Relaxed surfaces of AsRh6P2 (I4/mmm)

Miller indices refer to the conventional cell with roughly a = 3.9 Å, c = 16.7 Å. A slab's termination, or an adsorbate's site, needn't be the most stable one. Unless it was free, the lattice is the bulk crystal's, which may come from another functional.

A (001) slab (2 As, 4 P and 12 Rh atoms), relaxed in RPBE:
18
Lattice="5.6332 0 0 0 5.6332 0 0 0 22.8307" pbc="T T F"
As 0 0 7.401
Rh 1.44 1.443 8.698
Rh 4.193 1.443 8.698
Rh 1.44 4.19 8.698
Rh 4.193 4.19 8.698
P 2.817 0 10.002
P 0 2.817 10.006
Rh 1.403 1.408 11.415
Rh 4.23 1.408 11.415
Rh 1.403 4.225 11.415
Rh 4.23 4.225 11.415
P 0 0 12.825
P 2.817 2.817 12.829
Rh 1.44 1.373 14.133
Rh 4.193 1.373 14.133
Rh 1.44 4.26 14.133
Rh 4.193 4.26 14.133
As 0 2.817 15.429

A (001) slab with N added as an adsorbate (2 As, 1 N, 4 P and 12 Rh atoms), relaxed in RPBE with the first 11 atoms held:
19
Lattice="5.6332 0 0 0 5.6332 0 0 0 22.8307" pbc="T T F"
As 0 0 6.151
Rh 1.44 1.443 7.448
Rh 4.193 1.443 7.448
Rh 1.44 4.19 7.448
Rh 4.193 4.19 7.448
P 2.817 0 8.752
P 0 2.817 8.756
Rh 1.403 1.408 10.165
Rh 4.23 1.408 10.165
Rh 1.403 4.225 10.165
Rh 4.23 4.225 10.165
P 0 0 11.509
P 2.817 2.817 11.51
Rh 1.447 1.368 12.959
Rh 4.187 1.368 12.959
Rh 1.447 4.265 12.959
Rh 4.187 4.265 12.959
N 2.817 0 13.623
As 0 2.817 14.319

A (001) slab with O added as an adsorbate (2 As, 1 O, 4 P and 12 Rh atoms), relaxed in RPBE with the first 11 atoms held:
19
Lattice="5.6332 0 0 0 5.6332 0 0 0 22.8307" pbc="T T F"
As 0 0 6.151
Rh 1.44 1.443 7.448
Rh 4.193 1.443 7.448
Rh 1.44 4.19 7.448
Rh 4.193 4.19 7.448
P 2.817 0 8.752
P 0 2.817 8.756
Rh 1.403 1.408 10.165
Rh 4.23 1.408 10.165
Rh 1.403 4.225 10.165
Rh 4.23 4.225 10.165
P 0 0 11.53
P 2.817 2.817 11.531
Rh 1.437 1.38 12.953
Rh 4.198 1.38 12.953
Rh 1.437 4.254 12.953
Rh 4.198 4.254 12.953
O 2.817 0 13.904
As 0 2.817 14.278
